Relaxed point defects in SiO2 (Pm-3m)

Each is one defect in a periodic cell, named by the atoms that it adds and removes. Nearby atoms may have rearranged, and its site needn't be the most stable one. Unless it was free, the lattice is the bulk crystal's, which may come from another functional.

Se in place of one Si atom (O48SeSi23, charge +2), relaxed in HSE06:
72
Lattice="11.9094 0 0 0 11.9094 0 0 0 11.9094" pbc="T T T"
O 2.523 5.945 0.034
O 9.392 5.944 0.037
Si 2.19 7.521 0.009
Si 9.724 7.52 0.011
O 3.544 8.358 0.01
O 8.368 8.357 0.01
O 4.022 1.322 1.303
O 7.891 1.321 1.301
O 1.33 3.977 1.33
O 10.578 3.974 1.336
O 1.327 7.875 1.336
O 10.586 7.877 1.337
O 4.028 10.582 1.316
O 7.885 10.582 1.315
Si 4.405 0.001 2.133
Si 7.507 0.001 2.132
Si 0.001 4.438 2.071
Si 0.002 7.533 2.172
O 5.956 0.008 2.551
O 0 5.946 2.556
O 3.531 0.037 3.502
O 8.382 0.038 3.5
O 0.003 8.357 3.548
O 0.004 3.617 3.612
O 1.366 1.385 3.967
O 10.552 1.384 3.966
O 1.284 10.622 4.024
O 10.628 10.62 4.026
Se 0.004 2.195 4.392
Si 0.002 9.689 4.402
Si 2.262 11.808 4.405
Si 9.651 11.809 4.404
O 9.381 0.048 5.95
O 2.533 0.045 5.951
O 0.001 2.662 5.957
O 0.002 9.36 5.961
Si 0.001 9.713 7.537
Si 2.207 11.887 7.542
Si 9.705 11.888 7.541
Si 0.001 2.159 7.657
O 1.333 1.323 7.827
O 10.579 1.323 7.83
O 1.314 10.599 7.862
O 10.598 10.599 7.86
O 0.001 3.55 8.383
O 0.001 8.378 8.393
O 3.553 11.906 8.367
O 8.359 11.905 8.366
O 0.001 5.962 9.359
O 5.956 11.901 9.361
Si 4.397 11.897 9.738
Si 7.516 11.896 9.738
Si 0.003 4.416 9.757
Si 0.001 7.528 9.75
O 4.014 1.313 10.577
O 7.899 1.312 10.575
O 1.316 4.019 10.603
O 10.604 4.017 10.61
O 1.321 7.876 10.607
O 10.593 7.876 10.608
O 4.02 10.582 10.59
O 7.892 10.581 10.59
Si 4.393 2.176 11.886
Si 7.52 2.176 11.884
O 5.956 2.531 11.892
O 3.547 3.532 11.908
O 8.366 3.532 11.905
Si 2.206 4.38 11.902
Si 9.708 4.378 11.904
O 5.956 9.361 11.907
Si 4.39 9.712 11.902
Si 7.522 9.711 11.902

Se in place of one Si atom (O48SeSi23, charge +1, atomic moments summing to 0.8 μB), loosely relaxed in HSE06:
72
Lattice="11.9094 0 0 0 11.9094 0 0 0 11.9094" pbc="T T T"
Si 7.533 2.199 0.012
O 5.991 2.644 0.002
Si 9.731 7.519 0.003
O 8.46 3.495 0.118
Si 9.776 4.391 0.141
O 2.626 6 0.067
O 5.932 9.237 0.065
Si 7.471 9.699 0.084
O 9.373 5.95 0.159
O 1.322 4.022 1.216
O 1.363 8.023 1.206
O 7.803 1.232 1.277
O 4.103 1.343 1.293
O 10.637 7.975 1.263
O 4.054 10.608 1.273
O 10.614 4.022 1.5
O 7.799 10.495 1.456
Si 0.105 4.499 2.137
Si 0.072 7.635 2.076
Si 4.383 0.01 2.152
Si 7.474 11.88 2.214
O 0.117 6.062 2.412
O 5.92 11.897 2.659
O 3.411 0.018 3.438
O 8.44 0.093 3.503
O 0.117 8.411 3.468
O 0.342 3.876 3.668
O 1.082 10.79 3.993
O 1.391 1.516 4.093
O 10.382 10.304 4.11
Si 2.137 0.017 4.377
Se 11.801 2.267 4.353
Si 11.859 9.693 4.386
Si 9.582 11.626 4.533
O 10.821 0.829 4.677
O 0.011 2.82 5.947
O 0.099 9.301 5.93
O 2.566 11.872 5.913
O 9.02 11.589 6.029
Si 11.809 2.134 7.497
Si 0.072 9.68 7.495
Si 9.664 11.8 7.501
Si 2.183 11.86 7.488
O 10.439 1.317 7.574
O 1.175 1.2 7.716
O 10.713 10.625 7.806
O 1.423 10.491 7.862
O 11.877 8.34 8.344
O 3.499 0.094 8.372
O 11.823 3.378 8.476
O 8.469 11.786 8.53
O 5.983 0.126 9.232
O 11.795 5.878 9.179
Si 11.848 7.419 9.648
Si 4.436 0.089 9.677
Si -0.001 4.375 9.737
Si 7.497 0.047 9.778
O 1.409 4.171 10.497
O 1.272 7.693 10.506
O 10.546 7.753 10.539
O 4.189 10.668 10.548
O 4.083 1.386 10.567
O 7.881 1.403 10.562
O 10.704 4.067 10.767
O 7.708 10.694 10.752
O 3.483 8.465 11.706
Si 2.192 7.543 11.818
Si 4.438 2.233 11.893
O 3.57 3.571 11.894
Si 2.242 4.445 11.854
O 8.404 8.406 11.89
Si 4.412 9.75 11.854

Se in place of one Si atom (O48SeSi23), loosely relaxed in HSE06:
72
Lattice="11.9094 0 0 0 11.9094 0 0 0 11.9094" pbc="T T T"
O 6.025 2.697 0.034
O 2.649 6.022 0.03
Si 9.732 7.514 0.007
O 8.396 8.401 0.002
Si 7.557 2.197 0.066
O 5.913 9.213 0.069
Si 7.451 9.691 0.116
O 8.521 3.468 0.176
Si 9.837 4.381 0.196
O 9.394 5.939 0.189
O 1.356 4.024 1.167
O 10.672 7.994 1.228
O 1.395 8.064 1.196
O 7.785 1.223 1.333
O 4.135 1.367 1.279
O 4.06 10.641 1.25
O 10.684 4.024 1.539
O 7.754 10.488 1.491
Si 0.101 7.643 2.06
Si 4.366 0.033 2.165
Si 0.199 4.484 2.196
O 0.179 6.073 2.333
Si 7.471 11.867 2.287
O 5.899 11.908 2.706
O 3.345 0.054 3.408
O 0.123 8.386 3.469
O 8.453 0.062 3.559
O 0.487 3.866 3.657
O 1.278 1.508 4.044
O 1.053 10.763 3.952
O 10.308 10.186 4.154
Si 2.037 0.062 4.336
Se 11.659 2.288 4.278
Si 11.831 9.679 4.38
Si 9.614 11.582 4.612
O 10.865 0.658 4.835
O 11.865 2.822 5.912
O 0.142 9.289 5.926
O 2.518 11.893 5.875
O 8.932 11.505 6.083
Si 11.768 2.143 7.427
Si 0.091 9.689 7.481
Si 9.659 11.787 7.501
Si 2.159 11.891 7.454
O 10.398 1.322 7.589
O 1.143 1.214 7.703
O 10.739 10.632 7.799
O 1.443 10.5 7.863
O 3.485 0.143 8.35
O 11.881 8.343 8.333
O 11.798 3.366 8.461
O 8.517 11.754 8.602
O 6.002 0.137 9.191
O 11.768 5.87 9.156
Si 4.451 0.118 9.639
Si 11.82 7.413 9.629
Si -0.001 4.364 9.717
Si 7.5 0.042 9.8
O 1.435 4.196 10.448
O 4.154 1.42 10.545
O 1.235 7.678 10.504
O 10.505 7.735 10.512
O 4.215 10.704 10.528
O 7.86 1.397 10.606
O 10.738 4.071 10.793
O 7.666 10.696 10.789
O 3.466 8.502 11.645
O 3.601 3.599 11.85
Si 2.258 4.463 11.818
Si 2.188 7.562 11.796
Si 4.409 9.775 11.835
Si 4.475 2.262 11.886

Se in place of one Si atom (O48SeSi23, charge -1, atomic moments summing to 0.7 μB), loosely relaxed in HSE06:
72
Lattice="11.9094 0 0 0 11.9094 0 0 0 11.9094" pbc="T T T"
O 8.328 3.566 0.025
Si 2.153 7.532 0.047
Si 4.409 9.732 0.026
Si 7.464 2.218 0.066
O 3.414 3.504 0.087
O 9.287 5.988 0.136
Si 2.117 4.442 0.275
O 2.601 5.996 0.316
O 10.653 3.96 1.149
O 4.062 1.208 1.203
O 10.56 8.106 1.174
O 7.702 10.694 1.182
O 1.288 8.082 1.297
O 7.687 1.39 1.435
O 4.067 10.483 1.415
O 1.328 4.019 1.628
Si 11.833 7.649 2.061
Si 11.765 4.462 2.22
O 11.787 6.066 2.167
Si 4.297 11.878 2.216
Si 7.406 11.906 2.219
O 5.851 11.89 2.701
O 3.245 0.098 3.424
O 11.744 8.278 3.52
O 8.359 11.717 3.486
O 10.487 1.293 3.594
O 11.389 3.983 3.686
O 10.684 10.58 4.034
O 1.5 10.168 4.064
Si 9.785 0.007 4.252
Se 0.066 2.295 4.382
Si 0.012 9.614 4.398
Si 2.15 11.582 4.559
O 0.884 0.561 4.935
O 9.41 0.098 5.847
O 11.86 9.219 5.964
O 2.98 11.469 5.963
O 0.528 3.069 6.099
Si 9.868 0.128 7.397
Si 2.362 11.745 7.437
Si 0.334 2.231 7.462
Si 0.012 9.72 7.49
O 10.849 1.389 7.606
O 1.585 1.223 7.696
O 1.372 10.519 7.814
O 10.643 10.667 7.792
O 8.58 0.217 8.397
O 11.902 8.421 8.429
O 3.633 11.738 8.414
O 0.297 3.283 8.69
O 0.021 5.879 9.124
O 6.048 0.194 9.26
Si 4.497 0.087 9.715
Si 7.609 0.102 9.679
Si 11.893 7.405 9.656
Si 11.904 4.393 9.783
O 4.05 1.443 10.481
O 10.441 4.193 10.46
O 10.532 7.674 10.484
O 7.8 10.6 10.459
O 1.267 7.641 10.61
O 7.914 1.309 10.714
O 4.236 10.764 10.718
O 1.127 4.288 10.926
O 8.37 8.442 11.786
O 3.456 8.453 11.775
Si 7.464 9.757 11.804
Si 4.347 2.205 11.878
O 5.905 2.638 11.881
Si 9.683 4.425 11.872
Si 9.689 7.541 11.851
O 5.94 9.229 11.876

Se in place of one Si atom (O48SeSi23, charge -2), loosely relaxed in HSE06:
72
Lattice="11.9094 0 0 0 11.9094 0 0 0 11.9094" pbc="T T T"
Si 2.154 7.534 0.05
Si 4.404 9.745 0.006
Si 7.462 2.21 0.071
O 3.403 3.51 0.062
O 8.334 3.556 0.064
O 9.275 5.987 0.184
Si 2.115 4.46 0.318
O 2.624 6.013 0.371
O 10.697 3.942 1.14
O 4.047 1.206 1.168
O 10.553 8.13 1.188
O 7.645 10.695 1.178
O 1.283 8.134 1.272
O 7.631 1.374 1.441
O 4.045 10.489 1.395
O 1.36 4.004 1.673
Si 11.844 7.652 2.048
O 11.832 6.07 2.061
Si 11.782 4.46 2.245
Si 4.239 11.888 2.212
Si 7.358 11.893 2.244
O 5.789 11.891 2.711
O 3.157 0.127 3.393
O 10.488 1.143 3.366
O 11.777 8.246 3.523
O 8.277 11.659 3.523
O 11.341 4.088 3.711
O 1.477 10.173 4.037
O 10.602 10.478 4.068
Si 9.783 11.899 4.183
Si 11.907 9.599 4.401
Se 11.792 2.326 4.51
Si 2.069 11.613 4.567
O 0.781 0.485 5.055
O 9.447 0.165 5.801
O 2.988 11.502 5.928
O 11.895 9.163 5.964
O 0.758 3.104 6.209
Si 9.928 0.182 7.342
Si 2.377 11.733 7.417
Si 0.416 2.25 7.495
Si 0.041 9.719 7.472
O 10.892 1.437 7.61
O 10.693 10.702 7.732
O 1.607 1.17 7.813
O 1.435 10.46 7.787
O 8.63 0.229 8.377
O 3.687 11.702 8.364
O 11.884 8.438 8.453
O 0.335 3.233 8.805
O 0.006 5.872 9.115
O 6.082 0.208 9.234
Si 4.524 0.092 9.674
Si 7.648 0.115 9.653
Si 11.888 7.394 9.659
Si 11.898 4.396 9.812
O 4.065 1.451 10.44
O 7.805 10.607 10.445
O 10.418 4.219 10.47
O 10.538 7.651 10.512
O 1.28 7.598 10.602
O 7.929 1.313 10.712
O 4.253 10.784 10.7
O 1.093 4.375 10.991
O 3.449 8.467 11.743
Si 4.342 2.208 11.849
O 8.371 8.45 11.781
O 5.931 9.22 11.843
Si 7.455 9.765 11.789
O 5.903 2.646 11.851
Si 9.693 4.421 11.908
Si 9.686 7.537 11.876
